Relaxed crystal structures

Tl2W3O12 (C2/c), relaxed in r2SCAN+U:
{"group": "C2/c", "cell": {"a": 7.631, "b": 11.855, "c": 10.971, "beta": 112}, "sites": [["Tl", "8f", 0.3303, 0.3794, 0.4048], ["W", "4e", 0, 0.1159, 0.25], ["W", "8f", 0.1505, 0.3956, 0.0534], ["O", "8f", 0.1893, 0.0325, 0.243], ["O", "8f", 0.1091, 0.197, 0.398], ["O", "8f", 0.2219, 0.3163, 0.2063], ["O", "8f", 0.3768, 0.4428, 0.0442], ["O", "8f", 0.0751, 0.4592, 0.4348], ["O", "8f", 0.0565, 0.2934, 0.9354]]}

W(AsO3)(AsO4) (P3), relaxed in r2SCAN+U:
{"group": "P3", "cell": {"a": 5.067, "c": 6.655}, "sites": [["W", "1a", 0, 0, 0.988], ["As", "1b", "1/3", "2/3", 0.2705], ["As", "1c", "2/3", "1/3", 0.6939], ["O", "1b", "1/3", "2/3", 0.5148], ["O", "3d", 0.2684, 0.3308, 0.168], ["O", "3d", 0.7374, 0.6614, 0.8371]]}

W(AsO3)(AsO4) (P-3), relaxed in r2SCAN+U:
{"group": "P-3", "cell": {"a": 5.185, "c": 12.609}, "sites": [["W", "2c", 0, 0, 0.2471], ["As", "2d", "1/3", "2/3", 0.3957], ["As", "2d", "2/3", "1/3", 0.0933], ["O", "2d", "1/3", "2/3", 0.5231], ["O", "6g", 0.2349, 0.3349, 0.3339], ["O", "6g", 0.7525, 0.6653, 0.1607]]}

W(AsO3)(AsO4) (C2), relaxed in r2SCAN+U:
{"group": "C2", "cell": {"a": 9.149, "b": 5.137, "c": 12.463, "beta": 91.95}, "sites": [["W", "4c", 0.0051, 0, 0.2501], ["As", "4c", 0.1565, 0.4778, 0.6039], ["As", "4c", 0.1676, 0.5121, 0.0991], ["O", "4c", 0.0607, 0.2026, 0.6315], ["O", "4c", 0.0682, 0.7938, 0.1314], ["O", "4c", 0.0859, 0.7036, 0.6916], ["O", "4c", 0.096, 0.2987, 0.1948], ["O", "4c", 0.1625, 0.5584, 0.4796], ["O", "4c", 0.1671, 0.0897, 0.8306], ["O", "4c", 0.179, 0.9242, 0.3281]]}

W(AsO3)(AsO4) (C2), relaxed in r2SCANh:
{"group": "C2", "cell": {"a": 9.122, "b": 5.151, "c": 12.422, "beta": 91.67}, "sites": [["W", "4c", 0.0038, 0, 0.2513], ["As", "4c", 0.1575, 0.4792, 0.6023], ["As", "4c", 0.1661, 0.5117, 0.0994], ["O", "4c", 0.0631, 0.2061, 0.6322], ["O", "4c", 0.0683, 0.791, 0.1343], ["O", "4c", 0.084, 0.7067, 0.6871], ["O", "4c", 0.0911, 0.2956, 0.1921], ["O", "4c", 0.1636, 0.5531, 0.4773], ["O", "4c", 0.1697, 0.0798, 0.8284], ["O", "4c", 0.1785, 0.9342, 0.3291]]}

W(AsO3)(AsO4) (P1), relaxed in r2SCAN+U:
{"group": "P1", "cell": {"a": 5.188, "b": 5.197, "c": 12.868, "alpha": 86.92, "beta": 85.63, "gamma": 60.8}, "sites": [["W", "1a", 0, 0, 0], ["W", "1a", 0.106, 0.7693, 0.4996], ["As", "1a", 0.322, 0.2912, 0.1386], ["As", "1a", 0.374, 0.1271, 0.6377], ["As", "1a", 0.6299, 0.7702, 0.8368], ["As", "1a", 0.9016, 0.403, 0.3352], ["O", "1a", 0.0638, 0.1086, 0.4269], ["O", "1a", 0.088, 0.6141, 0.0872], ["O", "1a", 0.108, 0.4689, 0.6049], ["O", "1a", 0.2552, 0.0191, 0.1043], ["O", "1a", 0.2656, 0.8774, 0.6176], ["O", "1a", 0.2735, 0.3071, 0.2714], ["O", "1a", 0.3357, 0.7592, 0.9145], ["O", "1a", 0.388, 0.1307, 0.77], ["O", "1a", 0.446, 0.5252, 0.4463], ["O", "1a", 0.6815, 0.1877, 0.1154], ["O", "1a", 0.7028, 0.0389, 0.5812], ["O", "1a", 0.7296, 0.9469, 0.9272], ["O", "1a", 0.8833, 0.687, 0.4112], ["O", "1a", 0.9366, 0.3296, 0.9438]]}

W(AsO3)(AsO4) (P21/c), relaxed in r2SCAN+U:
{"group": "P2_1/c", "cell": {"a": 7.529, "b": 9.075, "c": 9.735, "beta": 97.07}, "sites": [["W", "4e", 0.2008, 0.05, 0.3129], ["As", "4e", 0.159, 0.7194, 0.4875], ["As", "4e", 0.424, 0.7295, 0.2649], ["O", "4e", 0.0159, 0.0876, 0.1945], ["O", "4e", 0.1126, 0.632, 0.8772], ["O", "4e", 0.1876, 0.1545, 0.4576], ["O", "4e", 0.3122, 0.6621, 0.1159], ["O", "4e", 0.351, 0.6489, 0.4061], ["O", "4e", 0.3588, 0.1885, 0.2281], ["O", "4e", 0.407, 0.5851, 0.769]]}

W(AsO3)(AsO4) (P213), relaxed in r2SCAN+U:
{"group": "P2_13", "cell": {"a": 8.319}, "sites": [["W", "4a", 0.0102, 0.0102, 0.0102], ["As", "4a", 0.3744, 0.3744, 0.3744], ["As", "4a", 0.732, 0.732, 0.732], ["O", "4a", 0.4865, 0.4865, 0.4865], ["O", "12b", 0.1733, 0.3806, 0.4203], ["O", "12b", 0.8155, 0.6271, 0.5665]]}

W(AsO3)(AsO4) (C2), relaxed in r2SCAN+U:
{"group": "C2", "cell": {"a": 8.99, "b": 5.213, "c": 12.65, "beta": 98.77}, "sites": [["W", "4c", 0.0586, 0.9928, 0.2505], ["As", "4c", 0.9327, 0.4741, 0.3971], ["As", "4c", 0.1892, 0.5007, 0.1], ["O", "4c", 0.9836, 0.1711, 0.3653], ["O", "4c", 0.9628, 0.6945, 0.3036], ["O", "4c", 0.8696, 0.0774, 0.161], ["O", "4c", 0.8746, 0.521, 0.5193], ["O", "4c", 0.1003, 0.7853, 0.1344], ["O", "4c", 0.136, 0.2944, 0.2015], ["O", "4c", 0.7393, 0.4234, 0.333]]}

W(AsO3)(AsO4) (C2), relaxed in r2SCAN+U:
{"group": "C2", "cell": {"a": 8.774, "b": 5.337, "c": 12.189, "beta": 95.89}, "sites": [["W", "4c", 0.0493, 0, 0.2517], ["As", "4c", 0.0883, 0.4835, 0.5993], ["As", "4c", 0.1886, 0.5061, 0.0939], ["O", "4c", 0.0535, 0.7171, 0.69], ["O", "4c", 0.0764, 0.1963, 0.6595], ["O", "4c", 0.1152, 0.9899, 0.8709], ["O", "4c", 0.1183, 0.4933, 0.4612], ["O", "4c", 0.1227, 0.2952, 0.1931], ["O", "4c", 0.1597, 0.7897, 0.1654], ["O", "4c", 0.2076, 0.9987, 0.3634]]}

W(AsO3)(AsO4) (P21/c), relaxed in r2SCAN:
{"group": "P2_1/c", "cell": {"a": 8.173, "b": 8.624, "c": 8.105, "beta": 91.66}, "sites": [["W", "2a", 0, 0, 0], ["W", "2d", 0.5, 0, 0.5], ["As", "4e", 0.406, 0.388, 0.4132], ["As", "4e", 0.2155, 0.7076, 0.7871], ["O", "4e", 0.5763, 0.3943, 0.5477], ["O", "4e", 0.2069, 0.3902, 0.4712], ["O", "4e", 0.4215, 0.1848, 0.3937], ["O", "4e", 0.4223, 0.4223, 0.2046], ["O", "4e", 0.2935, 0.5905, 0.9521], ["O", "4e", 0.0802, 0.8167, 0.9086], ["O", "4e", 0.0707, 0.5674, 0.7129]]}

W(AsO3)(AsO4) (P1), relaxed in r2SCAN+U:
{"group": "P1", "cell": {"a": 8.043, "b": 8.532, "c": 8.332, "alpha": 89.53, "beta": 92.64, "gamma": 91.17}, "sites": [["W", "1a", 0.005, 0.005, 0.005], ["W", "1a", 0.5034, 0.9948, 0.5], ["W", "1a", 1.0033, 0.5071, 0.5007], ["W", "1a", 0.5067, 0.4857, 0.9955], ["As", "1a", 0.5982, 0.8625, 0.1059], ["As", "1a", 0.2833, 0.2089, 0.7552], ["As", "1a", 0.9035, 0.1281, 0.6317], ["As", "1a", 0.2285, 0.7802, 0.2771], ["As", "1a", 0.4106, 0.3874, 0.4049], ["As", "1a", 0.5969, 0.6071, 0.594], ["As", "1a", 0.227, 0.7339, 0.8053], ["As", "1a", 0.7887, 0.2694, 0.1989], ["O", "1a", 0.4495, 0.9282, -0.0117], ["O", "1a", 0.799, 0.9187, 0.0738], ["O", "1a", 0.6088, 0.6646, 0.1137], ["O", "1a", 0.5854, 0.9185, 0.3004], ["O", "1a", 0.1856, 0.0969, 0.9075], ["O", "1a", 0.4278, 0.3044, 0.899], ["O", "1a", 0.4285, 0.0692, 0.6928], ["O", "1a", 1.072, 0.0466, 0.5741], ["O", "1a", 0.7245, 0.0954, 0.5215], ["O", "1a", 0.9323, 0.3288, 0.6309], ["O", "1a", 0.8575, 0.0727, 0.821], ["O", "1a", 0.3053, 0.8908, 0.4463], ["O", "1a", 0.0669, 0.6823, 0.3805], ["O", "1a", 0.111, 0.9392, 0.1967], ["O", "1a", 0.5661, 0.3902, 0.5608], ["O", "1a", 0.4391, 0.606, 0.4401], ["O", "1a", 0.2031, 0.3949, 0.4453], ["O", "1a", 0.8013, 0.6113, 0.5465], ["O", "1a", 0.4239, 0.1816, 0.3934], ["O", "1a", 0.5872, 0.8143, 0.6103], ["O", "1a", 0.4329, 0.4136, 0.2012], ["O", "1a", 0.5815, 0.578, 0.7987], ["O", "1a", 0.3042, 0.5951, 0.9549], ["O", "1a", 0.7166, 0.394, 0.0392], ["O", "1a", 0.0585, 0.8074, 0.9096], ["O", "1a", 0.9644, 0.1992, 0.1048], ["O", "1a", 0.1087, 0.5852, 0.6889], ["O", "1a", 0.8962, 0.4143, 0.3177]]}

W(AsO3)(AsO4) (P1), relaxed in r2SCAN:
{"group": "P1", "cell": {"a": 8.043, "b": 8.533, "c": 8.331, "alpha": 89.52, "beta": 92.64, "gamma": 91.18}, "sites": [["W", "1a", 0.005, 0.005, 0.005], ["W", "1a", 0.5037, 0.9946, 0.4995], ["W", "1a", 0.0034, 0.507, 0.5006], ["W", "1a", 0.5066, 0.4854, 0.9952], ["As", "1a", 0.5981, 0.8622, 0.1051], ["As", "1a", 0.283, 0.2084, 0.7544], ["As", "1a", 0.9037, 0.1279, 0.6316], ["As", "1a", 0.2289, 0.7801, 0.277], ["As", "1a", 0.4106, 0.3874, 0.4047], ["As", "1a", 0.597, 0.6069, 0.5937], ["As", "1a", 0.2271, 0.7341, 0.8053], ["As", "1a", 0.7887, 0.2694, 0.1989], ["O", "1a", 0.4499, 0.9281, 0.9869], ["O", "1a", 0.7993, 0.9186, 0.0739], ["O", "1a", 0.6089, 0.6645, 0.1133], ["O", "1a", 0.5846, 0.9189, 0.2995], ["O", "1a", 0.1856, 0.0969, 0.9074], ["O", "1a", 0.4275, 0.3047, 0.8983], ["O", "1a", 0.4287, 0.0688, 0.6922], ["O", "1a", 0.0727, 0.0469, 0.5745], ["O", "1a", 0.725, 0.095, 0.521], ["O", "1a", 0.9327, 0.3286, 0.6307], ["O", "1a", 0.8575, 0.0723, 0.8209], ["O", "1a", 0.3054, 0.8908, 0.4463], ["O", "1a", 0.0672, 0.6819, 0.3802], ["O", "1a", 0.1114, 0.9391, 0.1964], ["O", "1a", 0.5663, 0.3901, 0.5605], ["O", "1a", 0.4393, 0.6059, 0.4396], ["O", "1a", 0.2033, 0.395, 0.4454], ["O", "1a", 0.8015, 0.611, 0.5461], ["O", "1a", 0.4243, 0.1816, 0.3932], ["O", "1a", 0.5875, 0.8143, 0.6095], ["O", "1a", 0.4328, 0.4136, 0.2007], ["O", "1a", 0.5815, 0.5778, 0.7984], ["O", "1a", 0.3043, 0.5952, 0.9547], ["O", "1a", 0.7163, 0.3937, 0.0391], ["O", "1a", 0.0586, 0.8077, 0.9094], ["O", "1a", 0.9644, 0.199, 0.1047], ["O", "1a", 0.1085, 0.5854, 0.6886], ["O", "1a", 0.8965, 0.4142, 0.3175]]}

W(AsO3)(AsO4) (P21), relaxed in r2SCAN+U:
{"group": "P2_1", "cell": {"a": 4.91, "b": 8.761, "c": 7.152, "beta": 94.61}, "sites": [["W", "2a", 0.0723, 0, 0.2797], ["As", "2a", 0.379, 0.6729, 0.4596], ["As", "2a", 0.4476, 0.2767, 0.9332], ["O", "2a", 0.0857, 0.6331, 0.8666], ["O", "2a", 0.1424, 0.5407, 0.5025], ["O", "2a", 0.1554, 0.3323, 0.7814], ["O", "2a", 0.2765, 0.8513, 0.485], ["O", "2a", 0.3384, 0.1496, 0.3943], ["O", "2a", 0.3401, 0.9323, 0.1202], ["O", "2a", 0.4412, 0.6351, 0.2309]]}
